Relaxed surfaces of Zr3Bi2N2 (R-3m)

Miller indices refer to the conventional cell with roughly a = 3.4 Å, c = 38.7 Å. A slab's termination, or an adsorbate's site, needn't be the most stable one. Unless it was free, the lattice is the bulk crystal's, which may come from another functional.

A (0001) slab (2 Bi, 2 N and 3 Zr atoms), relaxed in r2SCAN:
7
Lattice="3.3062 0 0 -1.6531 2.8632 0 0 0 25.2341" pbc="T T F"
Bi 0 0 7.519
Zr 0 1.909 10.034
N 1.653 0.954 11.317
Zr 0 0 12.617
N 0 1.909 13.917
Zr 1.653 0.954 15.2
Bi 0 0 17.715
